Relaxed structures from a DFT study of the gas-phase oxidative addition Mo(CH2CHCH2)Cp(CO) + SiH4 → MoH(CH2CHCH2)(SiH3)Cp(CO)

They can include metastable forms and fragments. Learned potentials proposed many of the starting structures.

A free molecule (9 C, 14 H, 1 Mo, 1 O and 1 Si atoms, singlet), relaxed in ωB97X-D3(BJ):
26
pbc="F F F"
Mo 0.307 -0.208 -0.047
C 0.765 1.62 1.324
H 0.29 2.602 1.244
H 1.848 1.666 1.469
C 0.015 0.61 1.981
H -1.039 0.781 2.215
C 0.621 -0.658 2.171
H 1.679 -0.707 2.44
H 0.015 -1.464 2.592
C -1.678 -0.224 -1.262
H -2.183 0.662 -1.643
C -1.931 -0.868 -0.023
H -2.645 -0.544 0.733
C -1.113 -2.041 0.036
H -1.084 -2.759 0.853
C -0.368 -2.134 -1.171
H 0.331 -2.926 -1.437
C -0.7 -1.004 -1.962
H -0.287 -0.767 -2.942
C 2.176 -0.777 0.001
O 3.257 -1.176 -0.02
H 1.309 0.538 -1.214
Si 0.184 2.056 -1.117
H -1.005 2.805 -0.599
H -0.1 1.924 -2.584
H 1.337 2.993 -1.037

The reactants' complex (9 C, 14 H, 1 Mo, 1 O and 1 Si atoms, singlet), relaxed in ωB97X-D3(BJ):
26
pbc="F F F"
Mo -0.854 -0.421 -0.728
C -0.129 -1.103 1.246
H -0.329 -0.537 2.162
H 0.903 -1.47 1.177
C -1.175 -1.968 0.767
H -2.152 -2.036 1.257
C -0.895 -2.609 -0.475
H 0.114 -2.998 -0.657
H -1.696 -3.175 -0.969
C 0.916 -0.552 -2.304
H 1.349 -1.492 -2.644
C 1.311 0.187 -1.154
H 2.125 -0.068 -0.478
C 0.489 1.354 -1.068
H 0.589 2.152 -0.336
C -0.439 1.317 -2.161
H -1.17 2.084 -2.415
C -0.169 0.131 -2.906
H -0.716 -0.205 -3.789
C -2.043 0.654 0.403
O -2.682 1.313 1.1
Si 1.326 1.885 2.793
H 2.048 3.039 3.389
H 2.181 1.271 1.747
H 0.056 2.357 2.19
H 1.043 0.886 3.854
